Relaxed surfaces of GeSSe2 (P21/c)

Miller indices refer to the conventional cell with roughly a = 6.8 Å, b = 11.1 Å, c = 5.8 Å, beta = 91.7°. A slab's termination, or an adsorbate's site, needn't be the most stable one. Unless it was free, the lattice is the bulk crystal's, which may come from another functional.

A (100) slab (8 Ge, 8 S and 16 Se atoms), relaxed in r2SCAN:
32
Lattice="5.8476 0 0 0 11.0615 0 0 0 24.1874" pbc="T T F"
S 4.066 1.863 6.98
S 1.142 3.668 6.98
Se 4.261 5.689 6.956
Se 1.337 10.903 6.956
Se 2.466 7.22 7.162
Se 5.39 9.372 7.162
Ge 0.276 1.793 7.826
Ge 3.199 3.738 7.826
Ge 2.481 7.321 9.553
Ge 5.405 9.271 9.553
Se 0.3 1.684 10.221
Se 3.224 3.847 10.221
Se 4.348 0.156 10.426
Se 1.425 5.375 10.426
S 4.54 7.396 10.402
S 1.616 9.197 10.402
S 3.979 1.865 13.786
S 1.055 3.666 13.786
Se 4.17 5.687 13.761
Se 1.247 10.906 13.761
Se 2.371 7.214 13.967
Se 5.295 9.378 13.967
Ge 0.19 1.791 14.634
Ge 3.114 3.74 14.634
Ge 2.396 7.324 16.362
Ge 5.319 9.268 16.362
Se 0.205 1.689 17.025
Se 3.129 3.841 17.025
Se 4.258 0.159 17.231
Se 1.334 5.372 17.231
S 4.453 7.393 17.208
S 1.529 9.199 17.208
